Relaxed structures from a DFT study of the reaction MoO2Cl2 → MoO2Cl* + Cl* (dissociative adsorption) on bare Cu(100)

They can include metastable forms and reference structures, such as a clean host or a free molecule. Learned potentials proposed many of the starting structures, and made any amorphous part.

A slab (Cl2Cu64MoO2), relaxed in r2SCAN+rVV10 with the first 32 atoms held:
69
Lattice="10.07 0 0 0 10.07 0 0 0 25" pbc="T T F"
Cu 1.259 1.259 6
Cu 3.776 1.259 6
Cu 6.294 1.259 6
Cu 8.811 1.259 6
Cu 1.259 3.776 6
Cu 3.776 3.776 6
Cu 6.294 3.776 6
Cu 8.811 3.776 6
Cu 1.259 6.294 6
Cu 3.776 6.294 6
Cu 6.294 6.294 6
Cu 8.811 6.294 6
Cu 1.259 8.811 6
Cu 3.776 8.811 6
Cu 6.294 8.811 6
Cu 8.811 8.811 6
Cu 0 0 7.78
Cu 2.518 0 7.78
Cu 5.035 0 7.78
Cu 7.552 0 7.78
Cu 0 2.518 7.78
Cu 2.518 2.518 7.78
Cu 5.035 2.518 7.78
Cu 7.552 2.518 7.78
Cu 0 5.035 7.78
Cu 2.518 5.035 7.78
Cu 5.035 5.035 7.78
Cu 7.552 5.035 7.78
Cu 0 7.552 7.78
Cu 2.518 7.552 7.78
Cu 5.035 7.552 7.78
Cu 7.552 7.552 7.78
Cu 1.272 1.26 9.575
Cu 3.775 1.268 9.594
Cu 6.28 1.273 9.576
Cu 8.817 1.256 9.56
Cu 1.272 3.781 9.575
Cu 3.787 3.759 9.623
Cu 6.268 3.78 9.602
Cu 8.805 3.784 9.551
Cu 1.274 6.276 9.586
Cu 3.772 6.274 9.573
Cu 6.282 6.278 9.586
Cu 8.817 6.298 9.564
Cu 1.262 8.827 9.577
Cu 3.759 8.828 9.574
Cu 6.303 8.809 9.551
Cu 8.815 8.807 9.573
Cu 7.551 0.006 11.295
Cu 7.586 2.515 11.292
Cu 10.029 2.539 11.286
Cu 7.581 5.034 11.296
Cu 10.061 5.033 11.307
Cu 0.003 7.547 11.302
Cu 2.508 7.555 11.279
Cu 5.036 7.588 11.277
Cu 7.55 7.553 11.3
Cu 5.068 10.027 11.287
Cu 10.041 10.066 11.296
Cu 2.445 2.535 11.358
Cu 5.11 2.452 11.417
Cu 2.474 5.041 11.415
Cu 5.08 5.099 11.392
Cu 2.53 10.028 11.388
O 3.836 5.14 13.016
Cl 2.28 1.117 13.391
O 5.07 2.646 13.403
Mo 3.534 3.445 13.475
Cl 2.464 3.615 15.473

A slab (Cl2Cu64MoO2), relaxed in r2SCAN+rVV10 with the first 32 atoms held:
69
Lattice="10.07 0 0 0 10.07 0 0 0 25" pbc="T T F"
Cu 1.259 1.259 6
Cu 3.776 1.259 6
Cu 6.294 1.259 6
Cu 8.811 1.259 6
Cu 1.259 3.776 6
Cu 3.776 3.776 6
Cu 6.294 3.776 6
Cu 8.811 3.776 6
Cu 1.259 6.294 6
Cu 3.776 6.294 6
Cu 6.294 6.294 6
Cu 8.811 6.294 6
Cu 1.259 8.811 6
Cu 3.776 8.811 6
Cu 6.294 8.811 6
Cu 8.811 8.811 6
Cu 0 0 7.78
Cu 2.518 0 7.78
Cu 5.035 0 7.78
Cu 7.552 0 7.78
Cu 0 2.518 7.78
Cu 2.518 2.518 7.78
Cu 5.035 2.518 7.78
Cu 7.552 2.518 7.78
Cu 0 5.035 7.78
Cu 2.518 5.035 7.78
Cu 5.035 5.035 7.78
Cu 7.552 5.035 7.78
Cu 0 7.552 7.78
Cu 2.518 7.552 7.78
Cu 5.035 7.552 7.78
Cu 7.552 7.552 7.78
Cu 8.801 1.233 9.545
Cu 1.262 1.263 9.584
Cu 3.766 1.273 9.572
Cu 6.289 1.257 9.563
Cu 1.276 3.775 9.611
Cu 3.757 3.789 9.595
Cu 6.288 3.786 9.552
Cu 8.814 3.8 9.556
Cu 1.25 6.267 9.596
Cu 3.766 6.285 9.582
Cu 6.308 6.297 9.567
Cu 8.84 6.272 9.606
Cu 1.237 8.826 9.593
Cu 3.782 8.812 9.557
Cu 6.3 8.804 9.565
Cu 8.826 8.82 9.598
Cu 9.965 2.525 11.224
Cu 5.039 0 11.292
Cu 5.06 2.523 11.294
Cu 7.5 2.532 11.279
Cu 5.071 5.039 11.299
Cu 7.547 5.034 11.317
Cu 7.554 7.548 11.309
Cu 10.063 7.549 11.309
Cu 2.529 7.595 11.287
Cu 5.037 7.553 11.297
Cu 2.55 10.045 11.292
Cu 7.527 10.064 11.29
Cu 2.577 2.506 11.389
Cu 2.577 5.078 11.392
Cu 0.009 10.049 11.447
Cu 10.04 4.953 11.5
O 0.014 1.414 12.922
Cl 1.394 5.383 13.421
Mo 0.5 3.006 13.622
Cl 2.793 2.42 13.774
O 9.533 3.423 14.87

A slab (Cl2Cu64MoO2), relaxed in r2SCAN+rVV10 with the first 32 atoms held:
69
Lattice="10.07 0 0 0 10.07 0 0 0 25" pbc="T T F"
Cu 1.259 1.259 6
Cu 3.776 1.259 6
Cu 6.294 1.259 6
Cu 8.811 1.259 6
Cu 1.259 3.776 6
Cu 3.776 3.776 6
Cu 6.294 3.776 6
Cu 8.811 3.776 6
Cu 1.259 6.294 6
Cu 3.776 6.294 6
Cu 6.294 6.294 6
Cu 8.811 6.294 6
Cu 1.259 8.811 6
Cu 3.776 8.811 6
Cu 6.294 8.811 6
Cu 8.811 8.811 6
Cu 0 0 7.78
Cu 2.518 0 7.78
Cu 5.035 0 7.78
Cu 7.552 0 7.78
Cu 0 2.518 7.78
Cu 2.518 2.518 7.78
Cu 5.035 2.518 7.78
Cu 7.552 2.518 7.78
Cu 0 5.035 7.78
Cu 2.518 5.035 7.78
Cu 5.035 5.035 7.78
Cu 7.552 5.035 7.78
Cu 0 7.552 7.78
Cu 2.518 7.552 7.78
Cu 5.035 7.552 7.78
Cu 7.552 7.552 7.78
Cu 1.284 1.255 9.602
Cu 3.765 1.275 9.621
Cu 6.281 1.254 9.575
Cu 8.817 1.252 9.551
Cu 1.272 3.761 9.576
Cu 3.777 3.767 9.593
Cu 6.282 3.775 9.574
Cu 8.806 3.78 9.56
Cu 1.249 6.295 9.551
Cu 3.793 6.277 9.574
Cu 6.291 6.279 9.577
Cu 8.807 6.298 9.572
Cu 1.271 8.826 9.586
Cu 3.781 8.83 9.573
Cu 6.278 8.829 9.586
Cu 8.806 8.807 9.564
Cu 7.562 0.002 11.306
Cu 10.043 0.001 11.296
Cu 7.593 2.496 11.286
Cu 10.036 2.519 11.292
Cu 0.002 5.03 11.295
Cu 7.582 5.039 11.296
Cu 2.485 5.077 11.287
Cu 2.515 7.516 11.277
Cu 5.044 7.55 11.28
Cu 0.001 7.553 11.3
Cu 7.549 7.558 11.301
Cu 5.105 2.501 11.355
Cu 2.444 2.581 11.416
Cu 5.024 5.076 11.388
Cu 2.474 10.006 11.392
Cu 5.079 10.065 11.415
O 3.723 9.967 13.012
O 2.483 2.389 13.404
Cl 5.278 3.915 13.39
Mo 4.021 1.593 13.474
Cl 5.092 1.42 15.471

A slab (Cl2Cu64MoO2), relaxed in r2SCAN+rVV10 with the first 32 atoms held:
69
Lattice="10.07 0 0 0 10.07 0 0 0 25" pbc="T T F"
Cu 1.259 1.259 6
Cu 3.776 1.259 6
Cu 6.294 1.259 6
Cu 8.811 1.259 6
Cu 1.259 3.776 6
Cu 3.776 3.776 6
Cu 6.294 3.776 6
Cu 8.811 3.776 6
Cu 1.259 6.294 6
Cu 3.776 6.294 6
Cu 6.294 6.294 6
Cu 8.811 6.294 6
Cu 1.259 8.811 6
Cu 3.776 8.811 6
Cu 6.294 8.811 6
Cu 8.811 8.811 6
Cu 0 0 7.78
Cu 2.518 0 7.78
Cu 5.035 0 7.78
Cu 7.552 0 7.78
Cu 0 2.518 7.78
Cu 2.518 2.518 7.78
Cu 5.035 2.518 7.78
Cu 7.552 2.518 7.78
Cu 0 5.035 7.78
Cu 2.518 5.035 7.78
Cu 5.035 5.035 7.78
Cu 7.552 5.035 7.78
Cu 0 7.552 7.78
Cu 2.518 7.552 7.78
Cu 5.035 7.552 7.78
Cu 7.552 7.552 7.78
Cu 3.775 3.775 9.544
Cu 1.276 1.266 9.572
Cu 3.786 1.266 9.581
Cu 6.282 1.272 9.589
Cu 8.822 1.252 9.563
Cu 1.268 3.766 9.575
Cu 6.289 3.783 9.569
Cu 8.815 3.778 9.555
Cu 1.28 6.285 9.601
Cu 3.765 6.292 9.591
Cu 6.259 6.301 9.599
Cu 8.809 6.296 9.552
Cu 1.264 8.792 9.566
Cu 3.793 8.807 9.587
Cu 6.266 8.816 9.605
Cu 8.809 8.814 9.568
Cu 2.493 0.006 11.303
Cu 7.587 0.005 11.293
Cu 5.073 2.547 11.347
Cu 7.575 2.528 11.285
Cu 10.06 2.512 11.295
Cu 2.469 5.014 11.345
Cu 5.078 5.043 11.347
Cu 7.568 5.041 11.29
Cu 10.047 5.032 11.293
Cu 10.036 7.548 11.303
Cu 7.556 7.551 11.294
Cu 0.013 10.064 11.313
Cu 5.052 0.073 11.392
Cu 2.491 2.467 11.37
Cu 2.444 7.536 11.396
Cu 5.052 7.538 11.4
Cl 3.758 3.821 12.985
O 3.705 7.399 12.978
Mo 3.381 9.128 13.394
Cl 5.369 0.215 13.798
O 2.164 9.471 14.5

A slab (Cl2Cu64MoO2), relaxed in r2SCAN+rVV10 with the first 32 atoms held:
69
Lattice="10.07 0 0 0 10.07 0 0 0 25" pbc="T T F"
Cu 1.259 1.259 6
Cu 3.776 1.259 6
Cu 6.294 1.259 6
Cu 8.811 1.259 6
Cu 1.259 3.776 6
Cu 3.776 3.776 6
Cu 6.294 3.776 6
Cu 8.811 3.776 6
Cu 1.259 6.294 6
Cu 3.776 6.294 6
Cu 6.294 6.294 6
Cu 8.811 6.294 6
Cu 1.259 8.811 6
Cu 3.776 8.811 6
Cu 6.294 8.811 6
Cu 8.811 8.811 6
Cu 0 0 7.78
Cu 2.518 0 7.78
Cu 5.035 0 7.78
Cu 7.552 0 7.78
Cu 0 2.518 7.78
Cu 2.518 2.518 7.78
Cu 5.035 2.518 7.78
Cu 7.552 2.518 7.78
Cu 0 5.035 7.78
Cu 2.518 5.035 7.78
Cu 5.035 5.035 7.78
Cu 7.552 5.035 7.78
Cu 0 7.552 7.78
Cu 2.518 7.552 7.78
Cu 5.035 7.552 7.78
Cu 7.552 7.552 7.78
Cu 3.78 6.29 9.546
Cu 6.292 1.237 9.557
Cu 1.284 1.265 9.603
Cu 3.762 1.261 9.591
Cu 8.811 1.261 9.569
Cu 1.276 3.784 9.596
Cu 3.763 3.783 9.581
Cu 6.278 3.787 9.57
Cu 8.802 3.772 9.559
Cu 1.263 6.3 9.566
Cu 6.285 6.285 9.576
Cu 8.808 6.294 9.56
Cu 1.293 8.82 9.602
Cu 3.784 8.807 9.587
Cu 6.27 8.804 9.603
Cu 8.813 8.813 9.552
Cu 10.063 -0.001 11.296
Cu 5.085 2.523 11.291
Cu 7.54 2.51 11.313
Cu 10.025 2.524 11.296
Cu 7.565 5.028 11.297
Cu 10.053 5.039 11.289
Cu 2.479 5.064 11.347
Cu 5.079 7.536 11.347
Cu 2.478 7.563 11.345
Cu 7.574 7.55 11.295
Cu 10.056 7.556 11.29
Cu 7.576 10.067 11.303
Cu 2.458 2.588 11.414
Cu 5.065 4.985 11.371
Cu 2.506 10.053 11.398
Cu 5.087 10.051 11.387
Cl 3.789 6.328 12.989
O 3.852 9.982 13.044
Mo 4.079 1.658 13.339
O 2.543 2.469 13.406
Cl 5.525 2.21 14.983

A slab (Cl2Cu64MoO2), relaxed in r2SCAN+rVV10 with the first 32 atoms held:
69
Lattice="10.07 0 0 0 10.07 0 0 0 25" pbc="T T F"
Cu 1.259 1.259 6
Cu 3.776 1.259 6
Cu 6.294 1.259 6
Cu 8.811 1.259 6
Cu 1.259 3.776 6
Cu 3.776 3.776 6
Cu 6.294 3.776 6
Cu 8.811 3.776 6
Cu 1.259 6.294 6
Cu 3.776 6.294 6
Cu 6.294 6.294 6
Cu 8.811 6.294 6
Cu 1.259 8.811 6
Cu 3.776 8.811 6
Cu 6.294 8.811 6
Cu 8.811 8.811 6
Cu 0 0 7.78
Cu 2.518 0 7.78
Cu 5.035 0 7.78
Cu 7.552 0 7.78
Cu 0 2.518 7.78
Cu 2.518 2.518 7.78
Cu 5.035 2.518 7.78
Cu 7.552 2.518 7.78
Cu 0 5.035 7.78
Cu 2.518 5.035 7.78
Cu 5.035 5.035 7.78
Cu 7.552 5.035 7.78
Cu 0 7.552 7.78
Cu 2.518 7.552 7.78
Cu 5.035 7.552 7.78
Cu 7.552 7.552 7.78
Cu 1.249 6.29 9.545
Cu 6.3 6.302 9.548
Cu 1.291 1.253 9.624
Cu 3.754 1.263 9.592
Cu 6.282 1.276 9.562
Cu 8.821 1.257 9.551
Cu 1.28 3.748 9.575
Cu 3.802 3.776 9.596
Cu 6.287 3.783 9.597
Cu 8.799 3.794 9.579
Cu 3.793 6.296 9.566
Cu 8.794 6.292 9.582
Cu 1.258 8.821 9.567
Cu 3.778 8.806 9.584
Cu 6.288 8.804 9.568
Cu 8.786 8.798 9.589
Cu 7.538 0.027 11.303
Cu 7.588 2.5 11.297
Cu 10.06 2.521 11.296
Cu 0.02 5.031 11.291
Cu 2.497 5.058 11.275
Cu 5.014 5.058 11.338
Cu 0.011 7.545 11.286
Cu 2.498 7.497 11.284
Cu 5.058 10.059 11.306
Cu 10.029 10.066 11.297
Cu 5.109 2.532 11.397
Cu 2.504 2.562 11.407
Cu 7.591 5.002 11.364
Cu 4.997 7.596 11.364
Cu 7.574 7.594 11.361
Cu 2.5 9.97 11.404
O 3.868 2.673 12.997
Cl 6.3 6.285 12.991
Mo 4.154 0.935 13.395
Cl 2.132 9.919 13.813
O 5.361 0.56 14.503

A slab (Cl2Cu64MoO2), relaxed in r2SCAN+rVV10 with the first 32 atoms held:
69
Lattice="10.07 0 0 0 10.07 0 0 0 25" pbc="T T F"
Cu 1.259 1.259 6
Cu 3.776 1.259 6
Cu 6.294 1.259 6
Cu 8.811 1.259 6
Cu 1.259 3.776 6
Cu 3.776 3.776 6
Cu 6.294 3.776 6
Cu 8.811 3.776 6
Cu 1.259 6.294 6
Cu 3.776 6.294 6
Cu 6.294 6.294 6
Cu 8.811 6.294 6
Cu 1.259 8.811 6
Cu 3.776 8.811 6
Cu 6.294 8.811 6
Cu 8.811 8.811 6
Cu 0 0 7.78
Cu 2.518 0 7.78
Cu 5.035 0 7.78
Cu 7.552 0 7.78
Cu 0 2.518 7.78
Cu 2.518 2.518 7.78
Cu 5.035 2.518 7.78
Cu 7.552 2.518 7.78
Cu 0 5.035 7.78
Cu 2.518 5.035 7.78
Cu 5.035 5.035 7.78
Cu 7.552 5.035 7.78
Cu 0 7.552 7.78
Cu 2.518 7.552 7.78
Cu 5.035 7.552 7.78
Cu 7.552 7.552 7.78
Cu 3.775 3.778 9.544
Cu 1.272 1.271 9.589
Cu 3.783 1.264 9.568
Cu 6.301 1.294 9.599
Cu 8.816 1.287 9.605
Cu 1.266 3.766 9.582
Cu 6.292 3.788 9.591
Cu 8.808 3.76 9.587
Cu 1.267 6.276 9.572
Cu 3.765 6.284 9.575
Cu 6.285 6.273 9.6
Cu 8.792 6.289 9.565
Cu 1.252 8.8 9.562
Cu 3.777 8.807 9.555
Cu 6.296 8.814 9.552
Cu 8.813 8.813 9.568
Cu 2.548 2.477 11.348
Cu 5.043 2.476 11.347
Cu 0.006 5.06 11.302
Cu 5.015 5.084 11.344
Cu 10.064 7.54 11.313
Cu 2.511 7.563 11.295
Cu 5.032 7.577 11.293
Cu 7.547 7.587 11.303
Cu 0.005 10.035 11.292
Cu 2.527 10.046 11.285
Cu 5.04 10.056 11.29
Cu 7.551 10.067 11.294
Cu 0.074 2.498 11.395
Cu 7.539 2.501 11.402
Cu 2.468 5.062 11.371
Cu 7.537 5.109 11.395
Cl 3.819 3.797 12.986
O 7.399 3.846 12.976
Mo 9.128 4.176 13.395
Cl 0.222 2.193 13.802
O 9.466 5.401 14.495
